Relaxed structures from a DFT study of C on O's site in a stack of monoclinic ZrO2(010) between TiN(001) electrodes with 5.5 more O per nm²

They can include metastable forms and reference structures, such as a clean host or a free molecule. Learned potentials proposed many of the starting structures, and made any amorphous part.

A periodic cell (CN60O123Ti60Zr56), relaxed in r2SCAN:
300
Lattice="10.6607 0 0 3.6445 10.1684 0 0.5174 -0.2549 30.6042" pbc="T T T"
Ti 5.794 7.699 0.025
N 11.216 2.255 0.129
N 11.926 6.391 0.146
Ti 9.839 6.65 0.069
N 6.083 9.846 0.121
N 8.903 0.421 0.201
N 4.803 1.308 0.169
N 7.174 3.034 0.171
N 3.017 3.885 0.22
N 5.374 5.616 0.202
N 7.812 7.238 0.238
N 3.643 8.136 0.199
N 10.189 8.942 0.231
N 9.534 4.69 0.255
N 0.327 0.082 2.231
Ti 8.948 0.5 2.203
N 6.844 0.915 2.204
Ti 4.75 1.345 2.201
N 2.695 1.764 2.23
Ti 11.294 2.15 2.154
N 9.225 2.587 2.204
Ti 7.157 3.014 2.228
N 5.074 3.46 2.192
N 11.618 4.286 2.193
N 7.456 5.137 2.226
N 3.328 6.016 2.202
N 9.865 6.811 2.214
N 5.725 7.712 2.201
Ti 3.65 8.185 2.224
N 12.241 8.532 2.191
N 8.111 9.382 2.179
Ti 6.02 9.884 2.2
Ti 2.999 3.828 2.252
Ti 9.541 4.658 2.259
Ti 5.38 5.572 2.269
Ti 11.939 6.401 2.25
Ti 7.793 7.248 2.276
Ti 10.189 8.986 2.267
N 8.906 0.492 4.339
N 4.768 1.333 4.328
N 11.292 2.182 4.329
Ti 9.226 2.601 4.343
N 7.157 3.024 4.334
Ti 11.609 4.287 4.33
Ti 7.463 5.129 4.342
Ti 3.324 6.003 4.325
N 11.925 6.411 4.34
Ti 9.858 6.811 4.332
N 7.782 7.26 4.346
Ti 5.707 7.708 4.32
N 3.647 8.125 4.344
Ti 12.246 8.537 4.342
N 10.171 8.953 4.329
Ti 8.097 9.397 4.326
N 6.027 9.813 4.312
Ti 0.313 0.081 4.386
Ti 6.84 0.919 4.351
Ti 2.698 1.757 4.381
Ti 5.079 3.446 4.354
N 3.009 3.878 4.385
N 9.538 4.705 4.353
N 5.393 5.578 4.35
Ti 8.894 0.523 6.448
Ti 4.779 1.315 6.431
Ti 7.178 3.014 6.427
Ti 9.52 4.69 6.447
Ti 11.931 6.404 6.441
Ti 7.753 7.261 6.409
Ti 3.651 8.095 6.436
Ti 10.175 8.949 6.388
Ti 6.022 9.793 6.413
N 0.297 0.064 6.515
N 6.838 0.904 6.487
N 2.698 1.752 6.512
Ti 11.263 2.2 6.475
N 9.222 2.599 6.486
N 5.086 3.435 6.502
Ti 2.991 3.904 6.488
N 11.598 4.3 6.515
N 7.459 5.143 6.464
Ti 5.385 5.593 6.455
N 3.329 6.006 6.52
N 9.835 6.826 6.473
N 5.705 7.698 6.487
N 12.239 8.547 6.477
N 8.1 9.373 6.456
N 5.426 5.564 8.439
N 11.885 6.506 8.413
N 10.183 8.918 8.443
N 4.77 1.319 8.506
N 11.287 2.145 8.454
N 7.166 3.007 8.522
N 9.469 4.713 8.488
N 7.769 7.262 8.511
N 6.031 9.812 8.451
N 8.873 0.524 8.567
Ti 5.2 3.355 8.623
N 3.062 3.903 8.573
N 3.635 8.12 8.576
Ti 0.222 0.104 8.675
Ti 6.87 0.88 8.696
Ti 2.684 1.583 8.683
Ti 9.834 6.795 8.664
Ti 12.164 8.479 8.669
Ti 8.195 9.312 8.654
Ti 11.579 4.288 8.782
Ti 7.41 5.208 8.757
Ti 3.419 6.141 8.865
Ti 5.738 7.81 8.859
Ti 9.237 2.691 9.049
C 2.571 3.886 9.914
O 2.142 5.235 10.275
O 8.432 9.278 10.448
O 10.62 3.574 10.468
O 9.995 6.423 10.518
O 10.614 0.507 10.595
O 6.867 0.784 10.596
O 2.5 1.294 10.623
O 5.17 3.377 10.559
O 7.439 5.141 10.571
O 4.387 6.237 10.607
O 5.927 8.41 10.611
O 12.001 8.545 10.584
O 8.493 2.561 10.921
Zr 8.76 0.235 11.495
Zr 9.113 4.639 11.567
Zr 3.55 -0.079 11.692
Zr 3.769 4.511 11.681
Zr 11.538 2.099 11.807
Zr 6.443 2.434 11.877
Zr 10.752 7.51 12.078
Zr 5.296 7.297 12.181
O 4.744 1.26 12.645
O 10.059 1.156 12.903
O 2.382 3.516 12.901
O 9.23 6.196 12.92
O 3.807 6.118 13.046
O 10.412 3.634 13.09
O 5.085 3.668 13.147
O 7.721 3.699 13.091
O 6.808 8.69 13.142
O 12.167 8.876 13.077
O 2.082 0.979 13.191
O 7.46 1.105 13.178
O 4.208 8.64 13.214
O 9.552 8.716 13.181
O 6.509 6.199 13.35
O 11.808 6.287 13.275
Zr 3.634 2.279 14.132
Zr 8.982 2.35 14.174
Zr 8.128 7.366 14.158
Zr 13.389 7.442 14.163
Zr 6.305 4.597 14.636
Zr 11.612 4.611 14.566
Zr 5.407 9.634 14.643
Zr 10.766 9.693 14.613
O 3.492 0.594 15.296
O 8.788 0.649 15.372
O 2.572 5.715 15.379
O 7.952 5.709 15.401
O 2.17 3.198 15.621
O 4.827 3.215 15.655
O 7.512 3.205 15.722
O 10.185 3.245 15.663
O 3.955 8.31 15.725
O 6.632 8.294 15.742
O 9.308 8.311 15.699
O 11.957 8.314 15.699
O 0.817 0.638 16.011
O 6.123 0.653 15.984
O 5.294 5.705 16.034
O 10.623 5.713 15.984
Zr 3.593 4.617 16.742
Zr 8.941 4.608 16.788
Zr 8.079 9.681 16.773
Zr 13.402 9.71 16.783
Zr 6.22 2.324 17.215
Zr 11.569 2.332 17.2
Zr 5.371 7.403 17.234
Zr 10.707 7.404 17.209
O 4.504 1.237 17.914
O 9.854 1.258 17.928
O 3.662 6.316 17.934
O 9.008 6.321 17.937
O 2.332 3.702 18.221
O 5 3.707 18.326
O 7.665 3.708 18.274
O 10.339 3.718 18.321
O 4.148 8.803 18.344
O 6.816 8.79 18.272
O 9.481 8.8 18.327
O 12.143 8.792 18.251
O 1.838 1.238 18.655
O 7.165 1.234 18.658
O 6.32 6.316 18.681
O 11.652 6.32 18.664
Zr 3.555 2.318 19.37
Zr 8.89 2.321 19.381
Zr 8.04 7.399 19.387
Zr 13.374 7.405 19.381
Zr 6.264 4.598 19.83
Zr 11.592 4.609 19.822
Zr 5.413 9.69 19.832
Zr 10.74 9.689 19.826
O 3.499 0.595 20.52
O 8.822 0.597 20.521
O 2.665 5.673 20.518
O 7.996 5.67 20.526
O 2.155 3.211 20.923
O 4.821 3.204 20.869
O 10.144 3.214 20.863
O 3.975 8.288 20.879
O 6.635 8.29 20.94
O 9.303 8.289 20.872
O 11.967 8.291 20.926
O 7.488 3.212 20.963
O 0.805 0.605 21.264
O 6.162 0.588 21.288
O 5.332 5.667 21.302
O 10.65 5.673 21.289
Zr 3.597 4.59 21.993
Zr 8.924 4.589 22.012
Zr 8.065 9.673 21.995
Zr 13.405 9.684 21.987
Zr 6.209 2.324 22.436
Zr 11.53 2.34 22.422
Zr 5.364 7.392 22.445
Zr 10.687 7.402 22.421
O 4.5 1.219 23.136
O 3.633 6.306 23.143
O 8.954 6.321 23.141
O 9.816 1.228 23.176
O 2.319 3.721 23.482
O 7.67 3.709 23.542
O 10.325 3.719 23.532
O 4.107 8.774 23.521
O 6.782 8.767 23.482
O 9.448 8.781 23.528
O 12.11 8.793 23.462
O 4.995 3.699 23.553
O 1.831 1.23 23.804
O 7.168 1.261 23.88
O 6.277 6.296 23.933
O 11.638 6.311 23.877
Zr 3.529 2.306 24.575
Zr 8.901 2.325 24.641
Zr 7.986 7.361 24.604
Zr 13.319 7.367 24.583
Zr 5.319 9.724 25.015
Zr 10.691 9.71 24.976
Zr 6.281 4.561 25.106
Zr 11.605 4.62 25.08
O 3.344 0.613 25.726
O 7.931 5.716 25.833
O 8.65 0.692 25.877
O 2.627 5.679 25.869
O 3.851 8.297 26.045
O 4.828 3.128 26.082
O 2.186 3.167 26.137
O 10.212 3.28 26.055
O 9.216 8.288 26.083
O 11.896 8.374 26.088
O 6.5 8.34 26.192
O 5.891 0.545 26.339
O 11.25 0.668 26.308
O 7.522 3.234 26.309
O 10.581 5.833 26.415
O 5.205 5.593 26.477
Zr 7.908 9.661 27.192
Zr 13.318 9.661 27.241
Zr 3.605 4.414 27.284
Zr 9.078 4.671 27.285
Zr 5.123 7.331 27.525
Zr 6.205 2.126 27.565
Zr 11.549 2.251 27.635
Zr 10.59 7.634 27.594
O 4.421 1.124 28.379
O 4.205 8.921 28.465
O 10.018 3.305 28.585
O 2.046 3.786 28.636
O 12.246 8.385 28.645
O 2.065 0.818 28.674
O 7.41 0.966 28.704
O 10.192 0.97 28.694
O 5.243 3.508 28.716
O 3.878 5.993 28.667
O 9.128 8.775 28.669
O 7.75 4.812 28.77
O 10.113 6.16 28.817
O 6.558 7.588 28.814
Ti 0.736 -0.118 29.97
Ti 3.334 1.225 30.055
Ti 9.77 2.384 30.26
Ti 7.352 0.764 30.499
Ti 12.267 4.001 30.523
Ti 7.927 4.876 30.533
Ti 5.484 3.338 30.594
Ti 3.851 5.893 30.571
Ti 12.653 8.304 30.567
Ti 8.78 9 30.564

A periodic cell (CN60O123Ti60Zr56), relaxed in r2SCAN:
300
Lattice="10.6607 0 0 3.6445 10.1684 0 0.5174 -0.2549 30.6042" pbc="T T T"
Ti 5.792 7.716 0.016
N 11.192 2.272 0.127
N 11.914 6.408 0.13
Ti 9.826 6.667 0.057
N 6.084 9.86 0.113
N 8.895 0.439 0.197
N 4.8 1.321 0.157
N 7.172 3.046 0.163
N 3.01 3.901 0.189
N 5.37 5.633 0.182
N 7.806 7.252 0.23
N 3.636 8.16 0.184
N 10.182 8.96 0.228
N 9.518 4.709 0.25
Ti 11.278 2.164 2.125
N 0.32 0.1 2.227
Ti 8.933 0.515 2.202
N 6.835 0.933 2.202
Ti 4.75 1.355 2.188
N 2.686 1.778 2.213
N 9.215 2.603 2.214
Ti 7.154 3.026 2.219
N 5.069 3.476 2.168
Ti 2.99 3.836 2.221
N 11.606 4.301 2.161
Ti 9.528 4.671 2.243
N 7.451 5.152 2.223
Ti 5.378 5.59 2.247
N 3.322 6.038 2.169
Ti 11.925 6.433 2.227
N 9.855 6.83 2.208
N 5.719 7.731 2.185
Ti 3.644 8.205 2.202
N 12.234 8.551 2.181
N 8.103 9.399 2.177
Ti 6.015 9.901 2.188
Ti 7.789 7.269 2.271
Ti 10.178 9.002 2.263
N 8.901 0.509 4.34
N 4.755 1.356 4.327
N 11.285 2.197 4.332
N 7.147 3.044 4.332
Ti 5.074 3.461 4.311
N 3.004 3.899 4.311
Ti 11.597 4.316 4.288
N 9.528 4.726 4.349
Ti 7.458 5.144 4.339
N 5.385 5.595 4.332
Ti 3.318 6.042 4.278
N 11.914 6.433 4.316
Ti 9.844 6.831 4.331
N 7.772 7.279 4.348
Ti 5.702 7.731 4.299
N 3.639 8.149 4.336
Ti 12.235 8.559 4.335
N 10.159 8.976 4.328
Ti 8.09 9.422 4.322
N 6.019 9.831 4.317
Ti 0.307 0.1 4.373
Ti 6.833 0.942 4.351
Ti 2.676 1.763 4.365
Ti 9.223 2.61 4.367
Ti 8.914 0.519 6.448
Ti 4.751 1.368 6.445
Ti 7.149 3.06 6.441
Ti 2.973 3.948 6.375
N 11.586 4.329 6.38
Ti 5.365 5.606 6.445
N 3.316 6.046 6.429
Ti 11.928 6.417 6.419
Ti 7.722 7.264 6.415
Ti 3.658 8.1 6.445
Ti 10.142 8.977 6.39
Ti 6.006 9.796 6.444
N 0.298 0.081 6.502
N 6.825 0.932 6.487
N 2.685 1.783 6.498
Ti 11.288 2.247 6.51
N 9.224 2.62 6.515
N 5.065 3.462 6.458
Ti 9.566 4.699 6.469
N 7.464 5.154 6.466
N 9.822 6.848 6.472
N 5.694 7.706 6.47
N 12.225 8.566 6.468
N 8.082 9.396 6.457
N 2.873 4.149 8.357
N 5.417 5.521 8.413
N 11.868 6.536 8.408
N 10.153 8.943 8.436
N 4.763 1.359 8.476
N 11.289 2.169 8.528
N 7.153 3.027 8.503
N 9.57 4.696 8.546
N 7.738 7.277 8.536
N 6.012 9.79 8.476
N 8.879 0.504 8.553
Ti 9.797 6.847 8.639
N 3.639 8.143 8.559
Ti 6.837 0.986 8.682
Ti 2.654 1.702 8.701
Ti 5.013 3.455 8.737
Ti 12.127 8.547 8.658
Ti 8.155 9.353 8.677
Ti 0.252 0.047 8.768
Ti 9.25 2.647 8.772
Ti 7.412 5.151 8.762
Ti 3.405 6.151 8.963
Ti 5.741 7.761 8.991
Ti 11.748 4.608 9.241
C 3.112 3.562 9.572
O 8.454 9.462 10.448
O 7.537 5.108 10.545
O 2.26 5.707 10.453
O 4.621 6.374 10.529
O 10.005 6.462 10.483
O 10.685 0.281 10.621
O 6.962 0.999 10.596
O 11.94 8.605 10.559
O 2.437 1.33 10.681
O 9.122 2.492 10.698
O 5.349 3.493 10.668
O 6.01 8.487 10.695
O 11.114 3.964 10.872
Zr 8.78 0.256 11.462
Zr 9.209 4.614 11.539
Zr 3.69 4.55 11.565
Zr 3.463 -0.066 11.702
Zr 11.465 2.095 11.805
Zr 6.283 2.373 12.039
Zr 10.825 7.471 12.067
Zr 5.34 7.298 12.211
O 4.711 1.228 12.731
O 2.38 3.506 12.843
O 10.032 1.112 12.914
O 3.786 6.134 12.934
O 9.251 6.151 12.888
O 7.711 3.608 13.007
O 12.21 8.831 13.066
O 2.044 0.99 13.225
O 7.472 1.041 13.186
O 10.359 3.582 13.198
O 5.008 3.685 13.219
O 6.845 8.692 13.184
O 9.605 8.656 13.168
O 11.808 6.261 13.328
O 4.243 8.623 13.259
O 6.532 6.173 13.364
Zr 8.166 7.335 14.144
Zr 3.574 2.313 14.158
Zr 8.963 2.314 14.197
Zr 13.413 7.418 14.164
Zr 6.297 4.584 14.647
Zr 11.597 4.595 14.581
Zr 10.788 9.645 14.612
Zr 5.421 9.627 14.672
O 3.481 0.599 15.329
O 8.788 0.612 15.396
O 2.618 5.675 15.355
O 7.985 5.672 15.384
O 2.152 3.182 15.625
O 4.817 3.192 15.7
O 7.497 3.18 15.705
O 10.167 3.207 15.719
O 3.968 8.285 15.748
O 9.321 8.282 15.694
O 11.976 8.274 15.707
O 6.652 8.272 15.761
O 0.811 0.618 16.037
O 6.132 0.618 15.985
O 5.315 5.687 16.045
O 10.644 5.683 16.013
Zr 3.598 4.602 16.76
Zr 8.94 4.584 16.799
Zr 8.085 9.664 16.765
Zr 13.409 9.683 16.797
Zr 6.214 2.295 17.213
Zr 11.557 2.314 17.215
Zr 5.381 7.395 17.243
Zr 10.713 7.386 17.219
O 4.513 1.21 17.93
O 3.669 6.3 17.943
O 9.011 6.304 17.941
O 9.858 1.23 17.955
O 2.33 3.684 18.226
O 5.001 3.687 18.342
O 7.661 3.685 18.269
O 10.334 3.7 18.347
O 6.82 8.778 18.283
O 9.486 8.779 18.331
O 12.145 8.772 18.263
O 4.153 8.783 18.36
O 1.843 1.221 18.667
O 7.169 1.214 18.663
O 6.327 6.299 18.686
O 11.657 6.302 18.673
Zr 3.558 2.3 19.374
Zr 8.887 2.303 19.389
Zr 8.044 7.384 19.389
Zr 13.378 7.387 19.39
Zr 6.265 4.582 19.833
Zr 11.593 4.592 19.83
Zr 5.417 9.676 19.838
Zr 10.741 9.673 19.829
O 3.498 0.583 20.533
O 8.816 0.584 20.536
O 2.668 5.658 20.526
O 7.999 5.654 20.529
O 2.156 3.197 20.928
O 4.821 3.188 20.879
O 10.143 3.198 20.878
O 3.975 8.273 20.889
O 6.638 8.274 20.945
O 9.305 8.275 20.877
O 11.969 8.275 20.932
O 7.487 3.198 20.965
O 0.803 0.592 21.27
O 6.16 0.575 21.291
O 5.332 5.654 21.303
O 10.652 5.66 21.294
Zr 3.599 4.575 21.996
Zr 8.924 4.577 22.014
Zr 8.066 9.66 21.997
Zr 13.406 9.672 21.991
Zr 6.207 2.311 22.435
Zr 11.53 2.327 22.423
Zr 5.364 7.38 22.445
Zr 10.687 7.391 22.421
O 4.506 1.204 23.146
O 3.636 6.293 23.148
O 8.956 6.309 23.144
O 9.82 1.214 23.187
O 2.319 3.71 23.485
O 7.67 3.698 23.544
O 10.326 3.708 23.537
O 4.108 8.761 23.525
O 6.781 8.758 23.483
O 9.448 8.768 23.531
O 12.11 8.784 23.465
O 4.995 3.687 23.555
O 1.838 1.217 23.802
O 7.173 1.251 23.878
O 6.28 6.284 23.929
O 11.642 6.3 23.876
Zr 3.529 2.295 24.575
Zr 8.902 2.317 24.639
Zr 7.985 7.353 24.599
Zr 13.321 7.357 24.581
Zr 5.318 9.717 25.013
Zr 10.689 9.705 24.973
Zr 6.279 4.553 25.103
Zr 11.608 4.612 25.077
O 3.339 0.605 25.733
O 7.929 5.71 25.831
O 8.643 0.69 25.882
O 2.627 5.673 25.869
O 3.85 8.291 26.046
O 4.827 3.122 26.079
O 2.186 3.159 26.135
O 10.21 3.277 26.056
O 9.211 8.278 26.085
O 11.897 8.37 26.085
O 6.498 8.33 26.183
O 5.885 0.534 26.336
O 11.245 0.667 26.3
O 7.52 3.23 26.31
O 10.58 5.83 26.41
O 5.207 5.589 26.474
Zr 7.902 9.644 27.188
Zr 13.316 9.66 27.231
Zr 3.605 4.41 27.283
Zr 9.073 4.673 27.274
Zr 5.121 7.328 27.52
Zr 6.198 2.122 27.556
Zr 11.541 2.255 27.625
Zr 10.591 7.631 27.584
O 4.413 1.115 28.374
O 4.207 8.93 28.456
O 10.009 3.309 28.582
O 2.029 3.797 28.623
O 12.243 8.392 28.642
O 2.053 0.833 28.676
O 7.408 0.971 28.701
O 10.185 0.974 28.686
O 5.24 3.506 28.701
O 3.874 5.999 28.658
O 9.135 8.778 28.667
O 7.742 4.828 28.76
O 10.105 6.162 28.811
O 6.562 7.617 28.801
Ti 0.729 -0.112 29.955
Ti 3.34 1.235 30.041
Ti 9.757 2.39 30.243
Ti 7.347 0.772 30.492
Ti 12.26 4.025 30.511
Ti 7.916 4.892 30.518
Ti 5.479 3.344 30.59
Ti 3.851 5.903 30.565
Ti 12.644 8.317 30.558
Ti 8.775 9.015 30.553

A periodic cell (CN60O123Ti60Zr56), relaxed in r2SCAN:
300
Lattice="10.6607 0 0 3.6445 10.1684 0 0.5174 -0.2549 30.6042" pbc="T T T"
Ti 5.794 7.673 0.019
N 11.213 2.228 0.124
N 11.925 6.378 0.138
Ti 9.844 6.641 0.056
N 6.085 9.823 0.117
N 8.906 0.408 0.201
N 4.81 1.281 0.16
N 7.183 3.01 0.171
N 3.027 3.856 0.2
N 5.38 5.596 0.196
N 7.813 7.214 0.236
N 3.647 8.115 0.195
N 10.191 8.921 0.226
N 9.537 4.679 0.255
N 0.33 0.056 2.224
Ti 8.948 0.48 2.198
N 6.852 0.893 2.201
Ti 4.759 1.321 2.19
N 2.701 1.733 2.197
Ti 11.294 2.127 2.153
N 9.225 2.568 2.216
Ti 7.177 2.992 2.215
N 5.084 3.437 2.176
Ti 3.001 3.797 2.228
N 11.62 4.262 2.156
Ti 9.545 4.63 2.244
N 7.465 5.11 2.226
N 3.331 5.994 2.184
Ti 11.944 6.386 2.243
N 9.868 6.792 2.212
N 5.726 7.687 2.193
Ti 3.653 8.166 2.218
N 12.247 8.514 2.186
N 8.114 9.358 2.169
Ti 6.022 9.856 2.181
Ti 5.377 5.548 2.261
Ti 7.8 7.216 2.275
Ti 10.196 8.962 2.258
N 8.916 0.47 4.34
N 4.778 1.304 4.302
Ti 2.71 1.71 4.339
N 11.299 2.147 4.309
N 7.157 3.005 4.321
Ti 5.081 3.42 4.34
N 3.023 3.845 4.323
Ti 11.626 4.266 4.284
N 9.539 4.691 4.347
Ti 7.459 5.109 4.344
N 5.398 5.551 4.34
Ti 3.333 5.988 4.312
N 11.929 6.396 4.333
N 7.781 7.236 4.338
Ti 5.711 7.67 4.308
N 3.648 8.101 4.335
Ti 12.245 8.531 4.336
N 10.172 8.935 4.314
Ti 8.103 9.368 4.309
N 6.032 9.777 4.302
Ti 0.317 0.046 4.384
Ti 6.852 0.894 4.359
Ti 9.227 2.573 4.383
Ti 9.859 6.795 4.352
Ti 4.764 1.279 6.381
Ti 11.316 2.196 6.385
Ti 7.165 3.027 6.413
Ti 2.969 3.845 6.375
N 11.607 4.286 6.361
Ti 5.355 5.555 6.437
Ti 11.96 6.34 6.421
Ti 7.705 7.237 6.384
Ti 3.671 8.083 6.42
Ti 10.165 8.953 6.369
N 8.099 9.341 6.444
Ti 6.026 9.745 6.409
N 0.321 0.044 6.53
Ti 8.938 0.498 6.457
N 6.851 0.894 6.481
N 2.718 1.682 6.453
N 9.24 2.592 6.535
N 5.074 3.402 6.482
Ti 9.58 4.653 6.471
N 7.461 5.118 6.467
N 3.319 5.963 6.544
N 9.83 6.824 6.467
N 5.691 7.653 6.479
N 12.241 8.548 6.464
N 5.381 5.463 8.427
N 11.897 6.604 8.408
N 10.165 8.942 8.436
N 4.794 1.255 8.493
N 11.471 2.254 8.503
N 7.129 3.019 8.525
N 2.869 3.56 8.466
N 9.506 4.725 8.532
Ti 9.732 6.903 8.475
N 6.059 9.733 8.461
N 8.92 0.501 8.574
Ti 6.834 0.877 8.614
Ti 5.154 3.368 8.596
N 7.726 7.238 8.56
N 3.653 8.139 8.603
Ti 0.297 -0.04 8.701
Ti 2.851 1.476 8.697
Ti 9.119 2.667 8.716
C 1.53 3.389 8.669
Ti 12.151 8.567 8.654
Ti 8.164 9.297 8.675
Ti 7.416 5.14 8.766
Ti 3.454 6.179 8.841
Ti 5.734 7.691 9.01
Ti 11.411 5.111 9.571
O 2.43 5.484 10.383
O 4.692 6.399 10.548
O 10.099 6.365 10.477
O 8.466 9.373 10.481
O 10.745 0.38 10.602
O 6.935 1.004 10.581
O 2.551 1.516 10.616
O 4.977 3.402 10.569
O 7.48 4.992 10.577
O 11.951 8.606 10.575
O 9.083 2.499 10.71
O 5.977 8.57 10.694
O 11.09 3.969 11.005
Zr 8.791 0.314 11.395
Zr 9.146 4.593 11.623
Zr 3.49 -0.022 11.663
Zr 3.727 4.663 11.692
Zr 11.436 2.091 11.817
Zr 6.286 2.426 11.935
Zr 10.766 7.546 12.081
Zr 5.352 7.387 12.211
O 4.718 1.29 12.684
O 9.993 1.122 12.912
O 2.402 3.579 12.883
O 9.217 6.219 12.881
O 7.702 3.644 13.007
O 3.833 6.176 13.001
O 12.161 8.878 13.076
O 2.043 1.035 13.188
O 7.412 1.116 13.176
O 5.056 3.727 13.18
O 9.556 8.721 13.187
O 6.836 8.764 13.171
O 10.334 3.587 13.256
O 11.803 6.303 13.283
O 4.208 8.678 13.257
O 6.528 6.233 13.365
Zr 3.593 2.346 14.147
Zr 8.933 2.333 14.215
Zr 8.137 7.392 14.162
Zr 13.374 7.487 14.177
Zr 6.297 4.633 14.649
Zr 11.592 4.631 14.589
Zr 10.761 9.704 14.608
Zr 5.402 9.679 14.664
O 3.47 0.641 15.31
O 8.766 0.645 15.402
O 2.597 5.729 15.354
O 7.976 5.713 15.386
O 2.148 3.222 15.624
O 4.809 3.242 15.673
O 7.485 3.223 15.708
O 10.152 3.238 15.745
O 3.952 8.331 15.746
O 6.632 8.319 15.748
O 9.307 8.328 15.704
O 11.959 8.315 15.703
O 0.797 0.663 16.027
O 6.109 0.669 15.983
O 5.303 5.727 16.041
O 10.63 5.725 16.004
Zr 3.584 4.642 16.756
Zr 8.932 4.617 16.806
Zr 8.07 9.706 16.772
Zr 13.398 9.718 16.809
Zr 6.204 2.335 17.221
Zr 11.547 2.354 17.219
Zr 5.369 7.431 17.245
Zr 10.7 7.423 17.225
O 4.498 1.252 17.923
O 3.657 6.337 17.937
O 9.003 6.339 17.943
O 9.85 1.262 17.959
O 2.32 3.719 18.224
O 4.988 3.725 18.334
O 7.652 3.716 18.271
O 6.809 8.808 18.277
O 9.472 8.818 18.332
O 12.134 8.803 18.262
O 10.322 3.735 18.355
O 4.141 8.817 18.359
O 7.156 1.246 18.663
O 1.832 1.252 18.667
O 6.314 6.332 18.685
O 11.646 6.333 18.673
Zr 3.544 2.332 19.38
Zr 8.877 2.333 19.399
Zr 8.032 7.414 19.395
Zr 13.367 7.415 19.397
Zr 6.255 4.612 19.837
Zr 11.583 4.623 19.838
Zr 5.407 9.707 19.844
Zr 10.731 9.702 19.836
O 3.493 0.608 20.53
O 8.808 0.609 20.537
O 2.662 5.684 20.526
O 7.991 5.681 20.529
O 2.147 3.223 20.928
O 4.814 3.214 20.875
O 10.135 3.222 20.883
O 3.968 8.297 20.889
O 6.629 8.301 20.945
O 9.297 8.299 20.877
O 11.96 8.301 20.933
O 7.478 3.224 20.966
O 0.795 0.617 21.271
O 6.152 0.599 21.293
O 5.325 5.679 21.306
O 10.642 5.685 21.297
Zr 3.593 4.597 22.004
Zr 8.915 4.599 22.022
Zr 8.059 9.681 22.004
Zr 13.399 9.692 21.998
Zr 6.203 2.332 22.444
Zr 11.523 2.349 22.433
Zr 10.681 7.412 22.431
Zr 5.359 7.401 22.455
O 4.497 1.226 23.143
O 8.949 6.33 23.149
O 9.814 1.233 23.187
O 3.63 6.313 23.15
O 2.314 3.726 23.486
O 7.665 3.714 23.545
O 10.318 3.728 23.54
O 4.101 8.78 23.527
O 6.777 8.773 23.488
O 9.441 8.789 23.532
O 12.105 8.799 23.468
O 4.989 3.707 23.555
O 1.828 1.234 23.807
O 7.165 1.266 23.882
O 6.273 6.301 23.935
O 11.634 6.315 23.879
Zr 3.524 2.31 24.582
Zr 7.979 7.367 24.615
Zr 13.312 7.37 24.591
Zr 8.897 2.33 24.651
Zr 5.313 9.729 25.023
Zr 10.684 9.717 24.982
Zr 6.278 4.565 25.112
Zr 11.602 4.625 25.087
O 3.337 0.617 25.731
O 7.925 5.719 25.84
O 8.644 0.696 25.884
O 2.621 5.681 25.874
O 3.843 8.3 26.049
O 4.829 3.127 26.082
O 2.184 3.167 26.137
O 10.213 3.282 26.06
O 9.209 8.294 26.087
O 11.888 8.378 26.09
O 6.493 8.345 26.196
O 5.881 0.548 26.338
O 11.244 0.67 26.311
O 7.522 3.236 26.307
O 10.573 5.84 26.412
O 5.196 5.595 26.472
Zr 7.899 9.667 27.202
Zr 13.311 9.66 27.249
Zr 3.603 4.407 27.29
Zr 9.078 4.669 27.288
Zr 5.116 7.328 27.526
Zr 6.211 2.122 27.565
Zr 11.556 2.247 27.642
Zr 10.584 7.636 27.596
O 4.424 1.133 28.381
O 4.202 8.916 28.467
O 10.017 3.295 28.584
O 2.048 3.775 28.634
O 12.247 8.373 28.641
O 2.074 0.8 28.674
O 7.417 0.95 28.695
O 10.197 0.964 28.7
O 5.257 3.51 28.706
O 3.876 5.985 28.664
O 9.12 8.77 28.669
O 7.752 4.794 28.773
O 10.108 6.15 28.812
O 6.559 7.568 28.809
Ti 0.744 -0.131 29.978
Ti 3.335 1.217 30.064
Ti 9.772 2.355 30.249
Ti 7.356 0.734 30.49
Ti 12.262 3.99 30.541
Ti 7.929 4.863 30.535
Ti 5.486 3.32 30.584
Ti 3.855 5.871 30.568
Ti 12.661 8.277 30.57
Ti 8.776 8.984 30.573
